Relaxed structures from a DFT study of randomly placed C atoms on N sites in Ta2N (P-3m1); 12.1 per 100 lattice sites, or 36% of the N sites

They can include metastable forms, forms that only their symmetry keeps from distorting, and reference structures, such as a clean host or a free molecule. Many lattices were held, and may come from another functional. Learned potentials proposed many of the starting structures, and made any amorphous part.

A periodic cell (24 C, 42 N and 132 Ta atoms), relaxed in PBEsol with the lattice free:
198
Lattice="6.1771 -5.3403 9.6674 9.2634 10.6981 0.0106 -7.7228 8.0363 9.6827" pbc="T T T"
Ta 0 1.78 1.23
Ta 4.626 4.461 1.229
Ta 6.178 7.129 1.234
Ta 7.715 9.799 1.24
Ta 1.544 0.896 3.614
Ta 4.632 0.892 3.614
Ta 0 3.57 3.609
Ta 3.091 3.576 3.612
Ta 6.174 3.571 3.611
Ta 4.636 6.249 3.608
Ta 1.542 6.257 3.612
Ta 7.724 6.253 3.618
Ta 3.096 8.922 3.627
Ta 6.179 8.917 3.623
Ta 9.266 8.924 3.626
Ta 4.631 11.594 3.631
Ta 7.717 11.589 3.625
N 3.091 0.006 4.837
C -1.543 2.679 4.838
N 1.544 2.681 4.838
C 4.632 2.677 4.84
N 7.711 2.679 4.84
C 0.002 5.354 4.84
N 3.093 5.353 4.838
C 6.175 5.352 4.839
N 9.259 5.355 4.842
N 1.537 8.023 4.844
N 4.635 8.026 4.843
N 7.72 8.024 4.842
N 10.814 8.031 4.843
N 3.083 10.705 4.849
N 6.179 10.706 4.847
N 9.262 10.705 4.848
N 4.634 13.379 4.85
Ta 1.541 -0.893 6.058
Ta 4.631 -0.886 6.062
Ta 0 1.782 6.06
Ta 3.088 1.779 6.068
Ta 6.176 1.786 6.07
Ta -1.543 4.463 6.066
Ta 1.548 4.456 6.061
Ta 4.634 4.46 6.07
Ta 7.72 4.457 6.064
Ta -0.002 7.139 6.069
Ta 3.09 7.141 6.061
Ta 6.176 7.139 6.06
Ta 9.259 7.136 6.059
Ta 12.344 7.139 6.067
Ta 1.543 9.811 6.067
Ta 4.63 9.809 6.063
Ta 7.72 9.809 6.065
Ta 3.086 12.484 6.069
Ta 6.176 12.479 6.072
Ta 4.629 15.155 6.071
Ta 3.09 -1.767 8.44
Ta 6.178 -1.764 8.441
Ta 1.55 0.898 8.45
Ta -3.086 3.576 8.448
Ta 0.008 3.576 8.446
Ta 9.268 3.571 8.446
Ta 12.349 3.576 8.448
Ta 7.723 6.248 8.441
Ta 1.547 6.253 8.445
Ta 4.633 6.254 8.448
Ta 10.809 6.252 8.447
Ta 3.084 8.932 8.446
Ta 6.178 8.927 8.447
Ta 9.265 8.929 8.447
Ta 4.635 0.901 8.453
Ta 7.726 0.903 8.45
Ta 3.095 3.57 8.455
Ta 6.179 3.574 8.45
Ta -4.639 6.253 8.451
Ta -1.548 6.258 8.457
Ta 13.896 6.254 8.453
Ta -3.093 8.935 8.459
Ta -0.005 8.933 8.453
Ta -1.55 11.615 8.459
Ta 1.538 11.607 8.453
Ta 4.63 11.604 8.457
Ta 7.722 11.598 8.454
Ta -0.009 14.28 8.463
Ta 3.082 14.28 8.457
N 6.174 -5.333 9.667
C 4.631 -2.665 9.67
C 7.721 -2.663 9.67
N 3.09 0.007 9.673
N 6.179 0.004 9.671
N 9.264 0.01 9.671
C -1.544 2.686 9.678
N 1.539 2.687 9.678
N 4.634 2.692 9.677
N 7.722 2.688 9.676
N 10.809 2.69 9.676
N -3.089 5.358 9.679
C -0.001 5.359 9.679
C 3.091 5.359 9.679
C 6.177 5.356 9.679
C 9.266 5.356 9.678
C 12.351 5.357 9.678
C -4.637 8.036 9.682
N -1.543 8.038 9.683
C 1.546 8.038 9.683
N 4.633 8.034 9.681
C 7.723 8.032 9.68
N 10.809 8.028 9.682
N -3.095 10.709 9.687
C -0.005 10.714 9.686
N 3.081 10.712 9.685
C 6.175 10.708 9.684
N 9.259 10.705 9.684
N -1.544 13.384 9.687
C 1.541 13.39 9.689
C 4.628 13.383 9.69
N -0.003 16.063 9.691
N 3.087 16.057 9.689
Ta 4.635 -0.882 10.894
Ta 7.719 -0.875 10.894
Ta 0.005 1.79 10.903
Ta 3.088 1.79 10.9
Ta 6.177 1.792 10.899
Ta 9.267 1.791 10.899
Ta -1.551 4.463 10.91
Ta 1.537 4.467 10.907
Ta 4.632 4.456 10.914
Ta 7.725 4.459 10.907
Ta 10.813 4.456 10.914
Ta -6.182 7.148 10.91
Ta -3.095 7.14 10.905
Ta 0.002 7.147 10.91
Ta 3.09 7.138 10.913
Ta 6.18 7.135 10.91
Ta 9.266 7.136 10.914
Ta 12.35 7.137 10.913
Ta -4.636 9.821 10.917
Ta -1.55 9.815 10.913
Ta 1.536 9.824 10.922
Ta 4.629 9.816 10.913
Ta 7.725 9.818 10.913
Ta 10.816 9.819 10.909
Ta -0.011 12.5 10.915
Ta 3.078 12.495 10.921
Ta 6.173 12.489 10.923
Ta 1.543 15.17 10.918
Ta 4.623 15.168 10.923
Ta 3.09 -1.767 13.28
Ta 1.548 0.912 13.283
Ta 4.631 0.91 13.279
Ta -0.007 3.584 13.292
Ta 3.081 3.584 13.291
Ta 6.177 3.578 13.292
Ta -4.64 6.26 13.291
Ta -1.546 6.258 13.293
Ta 1.546 6.263 13.296
Ta 4.635 6.252 13.298
Ta 7.723 6.253 13.293
Ta -0.001 8.935 13.299
Ta 3.084 8.936 13.303
Ta 6.172 8.932 13.292
Ta 9.266 8.934 13.297
Ta 1.537 11.614 13.307
Ta 4.621 11.605 13.304
Ta 7.72 11.603 13.306
Ta 3.085 14.288 13.301
Ta 6.167 14.282 13.305
N 3.095 0.017 14.508
N -1.551 2.694 14.517
N 1.541 2.689 14.515
C 4.63 2.691 14.512
C -3.093 5.368 14.516
C -0.003 5.366 14.517
N 3.085 5.362 14.517
N 6.174 5.365 14.517
N -1.549 8.037 14.52
N 1.54 8.037 14.521
N 4.636 8.041 14.518
C 7.718 8.038 14.518
N 3.084 10.714 14.523
C 6.171 10.714 14.525
N 9.259 10.711 14.523
N 4.628 13.388 14.526
Ta -0.007 1.794 15.74
Ta 3.084 1.798 15.739
Ta -1.547 4.477 15.739
Ta 1.545 4.471 15.741
Ta 4.63 4.476 15.74
Ta -0.001 7.147 15.743
Ta 3.081 7.147 15.741
Ta 6.173 7.149 15.744
Ta 1.542 9.817 15.747
Ta 4.624 9.815 15.745
Ta 7.715 9.822 15.75
Ta 3.083 12.491 15.747
Ta 6.166 12.496 15.754
Ta 0.001 3.59 18.12
Ta 1.543 6.266 18.123
Ta 3.08 8.938 18.13
Ta 7.713 11.613 18.131

A periodic cell (24 C, 42 N and 132 Ta atoms), relaxed in PBEsol with the lattice free:
198
Lattice="10.8144 8.023 0.0183 -4.6204 8.0261 9.6801 7.7329 -8.0117 9.6833" pbc="T T T"
Ta 3.086 1.784 1.234
Ta 4.629 4.466 1.241
Ta 7.722 4.459 1.238
Ta 9.267 7.13 1.248
Ta 3.085 -1.775 3.619
Ta 1.547 0.896 3.615
Ta 4.641 0.899 3.62
Ta 7.733 0.897 3.626
Ta 0.004 3.569 3.611
Ta 3.097 3.57 3.621
Ta 6.191 3.576 3.625
Ta 9.279 3.572 3.63
Ta 7.734 6.245 3.626
Ta 10.82 6.245 3.626
Ta 4.644 6.254 3.628
Ta 9.271 8.918 3.623
N 4.635 -2.671 4.844
C 3.09 0.004 4.842
N 6.184 0.005 4.846
C 1.55 2.68 4.842
N 4.64 2.678 4.847
N 0.011 5.35 4.844
N 3.096 5.351 4.85
N 9.27 0.004 4.854
C 7.73 2.681 4.851
N 10.817 2.677 4.856
N 6.191 5.352 4.852
N 9.273 5.35 4.854
N 12.364 5.356 4.858
N 4.643 8.026 4.852
C 7.731 8.024 4.852
N 10.818 8.027 4.854
N 9.277 10.698 4.854
Ta 6.174 -3.563 6.072
Ta 4.634 -0.893 6.068
Ta 7.722 -0.883 6.083
Ta 0.002 1.785 6.062
Ta 3.091 1.787 6.066
Ta 6.186 1.788 6.072
Ta 9.273 1.79 6.077
Ta 12.359 1.784 6.085
Ta -1.539 4.452 6.067
Ta 1.552 4.461 6.07
Ta 4.643 4.455 6.077
Ta 7.731 4.46 6.08
Ta 10.818 4.454 6.085
Ta 13.898 4.456 6.09
Ta 0.012 7.129 6.073
Ta 3.105 7.13 6.078
Ta 6.187 7.133 6.081
Ta 9.272 7.128 6.078
Ta 12.361 7.132 6.087
Ta 4.644 9.809 6.077
Ta 7.726 9.808 6.071
Ta 3.104 -1.779 8.449
Ta 1.558 0.899 8.45
Ta 0.011 3.577 8.448
Ta 7.73 -4.444 8.462
Ta 6.19 -1.775 8.461
Ta 9.274 -1.764 8.461
Ta 12.369 -1.763 8.467
Ta 4.653 0.897 8.452
Ta 7.742 0.906 8.461
Ta 10.827 0.908 8.467
Ta 13.914 0.904 8.469
Ta 17.003 0.91 8.474
Ta 3.108 3.575 8.456
Ta 6.2 3.571 8.458
Ta 9.291 3.577 8.464
Ta 12.374 3.573 8.468
Ta 15.454 3.572 8.474
Ta -1.529 6.239 8.457
Ta 4.655 6.245 8.464
Ta 7.742 6.245 8.466
Ta 10.83 6.241 8.468
Ta 1.567 6.25 8.463
Ta 0.012 8.92 8.46
Ta 3.107 8.921 8.461
Ta 6.194 8.923 8.461
Ta 9.283 8.918 8.46
Ta 4.65 11.604 8.456
Ta 7.735 11.602 8.463
Ta 6.188 14.272 8.475
N 7.731 -8.011 9.683
N 6.188 -5.339 9.683
C 9.277 -5.334 9.687
N 4.644 -2.662 9.684
N 7.734 -2.665 9.686
N 10.826 -2.663 9.693
C 13.912 -2.659 9.695
C 3.101 0.002 9.681
C 6.194 0.006 9.684
N 9.281 0.008 9.69
C 12.367 0.013 9.696
N 15.451 0.008 9.701
N 1.557 2.676 9.681
C 4.648 2.683 9.685
N 7.734 2.683 9.689
N 10.829 2.684 9.694
N 13.913 2.682 9.697
N 0.008 5.353 9.684
N 3.104 5.355 9.688
N 6.195 5.356 9.693
N 9.285 5.358 9.696
N 12.374 5.362 9.698
N -1.53 8.031 9.685
C 1.559 8.028 9.691
C 4.651 8.029 9.692
C 7.739 8.027 9.695
C 10.827 8.026 9.697
C 0.013 10.706 9.689
N 3.1 10.702 9.692
N 6.195 10.701 9.693
C 9.282 10.704 9.696
N 4.646 13.375 9.694
C 7.734 13.377 9.7
Ta 7.721 -6.228 10.906
Ta 6.183 -3.564 10.91
Ta 9.272 -3.562 10.917
Ta 4.648 -0.89 10.914
Ta 7.737 -0.89 10.913
Ta 10.824 -0.874 10.926
Ta 13.913 -0.875 10.93
Ta 3.101 1.786 10.907
Ta 6.192 1.791 10.91
Ta 9.286 1.79 10.913
Ta 12.368 1.8 10.921
Ta 15.452 1.793 10.926
Ta -1.537 4.464 10.911
Ta 1.552 4.464 10.913
Ta 4.647 4.466 10.914
Ta 7.74 4.456 10.919
Ta 10.826 4.461 10.925
Ta 13.917 4.457 10.927
Ta -3.09 7.137 10.91
Ta 0.006 7.137 10.915
Ta 3.099 7.132 10.922
Ta 6.193 7.132 10.926
Ta 9.283 7.13 10.929
Ta 12.371 7.123 10.93
Ta 1.561 9.812 10.919
Ta 4.646 9.805 10.921
Ta 7.734 9.811 10.929
Ta 10.825 9.806 10.925
Ta 6.192 12.487 10.927
Ta 6.2 -1.774 13.297
Ta 9.294 -1.774 13.305
Ta 1.561 0.895 13.298
Ta 4.653 0.901 13.299
Ta 7.75 0.904 13.294
Ta 10.836 0.911 13.302
Ta 13.923 0.913 13.312
Ta 0.019 3.58 13.294
Ta 3.104 3.58 13.292
Ta 6.2 3.583 13.299
Ta 9.295 3.578 13.298
Ta 12.38 3.586 13.311
Ta 15.465 3.576 13.306
Ta 1.558 6.249 13.299
Ta 7.748 6.249 13.312
Ta 10.835 6.249 13.316
Ta 13.927 6.244 13.317
Ta 4.655 6.254 13.313
Ta 6.201 8.927 13.309
Ta 9.287 8.925 13.314
Ta 7.744 11.598 13.314
N 4.653 -2.658 14.524
C 3.108 0.007 14.526
C 6.199 0.009 14.527
C 9.291 0.011 14.529
C 1.561 2.683 14.524
N 4.65 2.685 14.527
C 7.742 2.686 14.528
N 10.828 2.687 14.533
N 13.923 2.688 14.536
C 3.103 5.357 14.528
N 6.195 5.357 14.532
N 9.284 5.358 14.535
N 12.379 5.363 14.54
C 7.742 8.031 14.536
N 10.834 8.035 14.54
N 9.287 10.703 14.54
Ta 4.648 -0.895 15.756
Ta 3.103 1.791 15.757
Ta 6.197 1.788 15.756
Ta 9.288 1.793 15.755
Ta 4.644 4.47 15.759
Ta 7.745 4.472 15.755
Ta 10.834 4.465 15.761
Ta 13.912 4.466 15.765
Ta 6.191 7.141 15.762
Ta 9.283 7.14 15.764
Ta 12.374 7.141 15.768
Ta 10.827 9.81 15.77
Ta 4.654 0.906 18.143
Ta 6.202 3.588 18.141
Ta 9.299 3.587 18.141
Ta 10.836 6.264 18.15

A periodic cell (24 C, 42 N and 132 Ta atoms), relaxed in PBEsol with the lattice free:
198
Lattice="-6.1663 5.3472 9.6795 -10.8124 -8.0237 -4.8514 3.0926 -10.6907 9.6835" pbc="T T T"
Ta -10.815 -9.809 -1.233
Ta -12.354 -7.136 -1.237
Ta -9.271 -7.137 -1.237
Ta -7.724 -4.461 -1.235
Ta -4.631 -4.463 -1.225
N -9.262 -10.695 -0.004
N -10.804 -8.019 -0.01
C -7.723 -8.023 -0.006
C -9.265 -5.35 -0.006
N -12.348 -5.346 -0.012
N -6.182 -5.349 -0.003
C -4.633 -2.674 -0.002
Ta -7.733 -11.582 1.226
Ta -9.268 -8.911 1.226
Ta -6.177 -8.916 1.228
Ta -4.634 -6.25 1.228
Ta -10.807 -6.247 1.224
Ta -7.722 -6.241 1.231
Ta -9.266 -3.564 1.23
Ta -6.176 -3.57 1.226
Ta -3.087 -3.571 1.232
Ta -4.634 -0.894 1.23
Ta -1.547 -0.886 1.235
Ta -7.718 -15.137 3.606
Ta -9.266 -12.471 3.603
Ta -6.177 -12.465 3.606
Ta -10.801 -9.807 3.598
Ta -7.715 -9.798 3.609
Ta -4.627 -9.802 3.605
Ta -12.341 -7.14 3.596
Ta -9.252 -7.13 3.606
Ta -6.168 -7.132 3.612
Ta -3.088 -7.133 3.608
Ta -13.887 -4.463 3.6
Ta -10.797 -4.464 3.612
Ta -7.712 -4.462 3.619
Ta -4.624 -4.469 3.611
Ta -1.541 -4.463 3.622
Ta -9.259 -1.784 3.615
Ta -6.169 -1.794 3.612
Ta -3.079 -1.789 3.615
Ta -4.626 0.884 3.613
C -9.263 -16.036 4.831
N -6.173 -16.036 4.832
N -7.716 -13.363 4.831
C -4.63 -13.363 4.833
N -9.265 -10.688 4.833
N -6.173 -10.694 4.834
N -3.087 -10.693 4.833
N -10.811 -8.026 4.832
N -7.717 -8.019 4.837
N -4.631 -8.021 4.836
N -1.546 -8.023 4.839
C -12.346 -5.357 4.831
N -9.259 -5.353 4.837
C -6.17 -5.353 4.839
N -3.092 -5.355 4.841
N 0.004 -5.351 4.844
N -13.891 -2.681 4.829
N -10.808 -2.676 4.836
N -7.709 -2.675 4.84
N -4.631 -2.68 4.838
N -1.54 -2.678 4.841
N -9.257 0.006 4.834
C -6.173 -0.002 4.836
N -3.088 -0.004 4.837
Ta -7.727 -16.926 6.058
Ta -6.18 -14.254 6.06
Ta -9.265 -14.25 6.055
Ta -10.804 -11.581 6.056
Ta -7.715 -11.577 6.057
Ta -4.633 -11.574 6.057
Ta -1.547 -11.571 6.059
Ta -12.342 -8.922 6.065
Ta -9.259 -8.918 6.07
Ta -6.179 -8.908 6.063
Ta -3.089 -8.905 6.069
Ta -0.001 -8.901 6.067
Ta -13.891 -6.247 6.062
Ta -10.798 -6.243 6.063
Ta -7.714 -6.244 6.067
Ta -4.631 -6.245 6.073
Ta -1.549 -6.245 6.068
Ta 1.538 -6.235 6.075
Ta -15.441 -3.567 6.056
Ta -12.349 -3.568 6.059
Ta -9.258 -3.571 6.058
Ta -6.17 -3.573 6.065
Ta -3.084 -3.576 6.061
Ta -0.008 -3.571 6.07
Ta -13.892 -0.893 6.056
Ta -10.801 -0.897 6.062
Ta -7.713 -0.897 6.066
Ta -4.626 -0.899 6.061
Ta -1.543 -0.901 6.059
Ta -6.172 1.783 6.063
Ta -3.083 1.775 6.06
Ta -10.798 -15.144 8.439
Ta -7.719 -15.147 8.444
Ta -12.343 -12.471 8.435
Ta -9.255 -12.466 8.441
Ta -6.168 -12.469 8.439
Ta -3.082 -12.465 8.445
Ta -13.889 -9.806 8.446
Ta -10.794 -9.801 8.446
Ta -7.711 -9.796 8.441
Ta -4.624 -9.791 8.445
Ta -1.536 -9.79 8.447
Ta -12.34 -7.135 8.449
Ta -9.253 -7.131 8.447
Ta -6.169 -7.125 8.448
Ta -13.892 -4.462 8.442
Ta -10.8 -4.456 8.441
Ta -7.713 -4.46 8.443
Ta -4.621 -4.461 8.445
Ta -1.533 -4.459 8.445
Ta -12.344 -1.789 8.445
Ta -9.252 -1.791 8.449
Ta -6.168 -1.79 8.446
Ta -3.076 -1.791 8.442
Ta -4.621 0.888 8.446
Ta -0.003 -12.469 8.45
Ta 1.552 -9.789 8.452
Ta -15.433 -7.136 8.453
Ta -3.081 -7.127 8.45
Ta 0.008 -7.124 8.453
Ta -7.713 0.887 8.451
Ta -6.172 3.568 8.454
C -10.801 -13.364 9.672
C -7.712 -13.364 9.675
C -4.627 -13.364 9.678
N -12.346 -10.696 9.672
N -9.252 -10.697 9.672
N -6.165 -10.696 9.675
C -3.083 -10.688 9.678
N 0.003 -10.692 9.683
N 3.088 -10.69 9.683
C -13.889 -8.023 9.676
N -10.808 -8.018 9.673
N -7.712 -8.016 9.673
N -4.621 -8.017 9.676
N -1.536 -8.021 9.678
C -12.347 -5.347 9.674
N -9.259 -5.346 9.674
C -6.169 -5.343 9.675
N -3.082 -5.341 9.677
N 0.005 -5.34 9.68
N -10.808 -2.68 9.674
N -7.709 -2.674 9.678
N -4.623 -2.67 9.678
C -1.536 -2.674 9.678
N -9.252 0 9.679
C -6.168 -0.005 9.68
C -3.078 -0.009 9.68
C -7.714 2.674 9.682
C -4.624 2.672 9.681
Ta -9.256 -14.264 10.899
Ta -10.8 -11.586 10.903
Ta -7.717 -11.579 10.906
Ta -4.63 -11.579 10.909
Ta -12.346 -8.903 10.901
Ta -9.255 -8.907 10.896
Ta -6.169 -8.897 10.897
Ta -3.081 -8.903 10.906
Ta 0.003 -8.902 10.911
Ta -10.807 -6.239 10.903
Ta -7.713 -6.233 10.9
Ta -4.625 -6.231 10.901
Ta -1.531 -6.231 10.904
Ta -9.261 -3.573 10.91
Ta -6.179 -3.566 10.91
Ta -3.084 -3.57 10.904
Ta -7.719 -0.897 10.914
Ta -4.625 -0.9 10.916
Ta -6.17 1.778 10.919
Ta -12.34 -12.469 13.284
Ta -9.249 -12.481 13.286
Ta -10.792 -9.798 13.283
Ta -7.708 -9.794 13.282
Ta -4.62 -9.798 13.286
Ta -9.254 -7.124 13.283
Ta -6.16 -7.115 13.282
Ta -3.069 -7.121 13.29
Ta -7.714 -4.444 13.285
Ta -4.626 -4.447 13.288
Ta -6.171 -1.779 13.297
C -9.252 -10.693 14.514
C -7.709 -8.014 14.514
C -4.623 -8.014 14.517
N -1.538 -8.013 14.518
N -6.161 -5.345 14.516
C -3.077 -5.337 14.52
N -4.617 -2.669 14.523
Ta -9.255 -8.909 15.746
Ta -6.168 -8.909 15.747
Ta -4.629 -6.227 15.745
Ta -1.537 -6.231 15.751
Ta -3.076 -3.554 15.754
